Relaxed structures from a DFT study of gaseous IrCl3Br; name: bromotrichloroiridium

They can include metastable forms and fragments. An ion may have rearranged or come apart. Learned potentials proposed many of the starting structures.

The neutral form of IrCl3Br (1 Br, 3 Cl and 1 Ir atoms, quartet), relaxed in ωB97X-D3(BJ):
5
pbc="F F F"
Ir 0.009 0.024 0.012
Cl -1.359 1.32 -1.15
Cl -0.477 1.094 1.896
Cl 1.871 -0.795 0.883
Br -0.044 -1.643 -1.64

The cation of IrCl3Br (1 Br, 3 Cl and 1 Ir atoms, charge +1, singlet), relaxed in ωB97X-D3(BJ):
5
pbc="F F F"
Ir 0.045 0.084 0.047
Cl -0.017 1.655 -1.409
Cl -1.137 0.502 1.785
Cl 2.043 -0.519 0.533
Br -0.935 -1.722 -0.956

The anion of IrCl3Br (1 Br, 3 Cl and 1 Ir atoms, charge -1, triplet), relaxed in ωB97X-D3(BJ):
5
pbc="F F F"
Ir -0.004 0.012 0.018
Cl -1.649 1.15 -1.059
Cl -0.359 1.272 1.879
Cl 1.62 -1.135 1.117
Br 0.392 -1.299 -1.955
